Relaxed structures: P42/mnm IrO2(100) on F-43m SiC(110)

1 cell of IrO2(100) on 1 of SiC(110), with [001] along [1-10]; the film is strained by −2.6% and −2.7% in the plane and +3.5% along its normal. The learned potential PET-MAD placed the film on the substrate, for up to three pairs of terminations. DFT then relaxed up to 6 Å on each side of the interface, with the rest of the substrate held and the rest of the film rigid, and the same atoms of each slab alone.

The slab of F-43m SiC(110) alone (12 C and 12 Si atoms), relaxed in r2SCAN+rVV10:
24
Lattice="3.0762 0 0 0 4.3503 0 0 0 30.24" pbc="T T F"
C 3.074 1.129 6.683
Si 1.534 1.952 6.92
Si 3.075 0.003 8.152
C 1.536 3.291 8.189
C 3.075 1.085 9.734
Si 1.537 2.173 9.76
Si 3.075 0.003 11.274
C 1.536 3.267 11.278
C 0 1.088 12.813
Si 1.538 2.175 12.813
Si 0 0 14.351
C 1.538 3.263 14.351
C 0 1.088 15.889
Si 1.538 2.175 15.889
Si 0 0 17.427
C 1.538 3.263 17.427
C 3.075 1.09 18.967
Si 1.537 2.179 18.971
C 1.537 3.254 20.51
Si 3.075 4.343 20.493
C 3.075 1.115 22.06
Si 1.537 2.179 22.1
Si 3.075 4.145 23.346
C 1.536 3.296 23.574

The strained slab of P42/mnm IrO2(100) alone (6 Ir and 12 O atoms), relaxed in r2SCAN+rVV10:
18
Lattice="3.0762 0 0 0 4.3503 0 0 0 26.88" pbc="T T F"
O 0.001 1.412 6.703
Ir 1.539 2.127 7.617
O 0.001 3.117 8.424
O 1.539 0.995 9.202
Ir 0.001 4.329 9.937
O 1.539 3.407 10.781
O 0.001 1.238 11.449
Ir 1.539 2.156 12.278
O 0.001 3.069 13.114
O 1.541 0.893 13.764
Ir 0.002 4.327 14.597
O 1.54 3.413 15.438
O 0 1.236 16.085
Ir 1.539 2.154 16.931
O 0.001 3.114 17.73
O 1.535 0.893 18.414
Ir 3.073 4.287 19.26
O 1.536 3.738 20.284
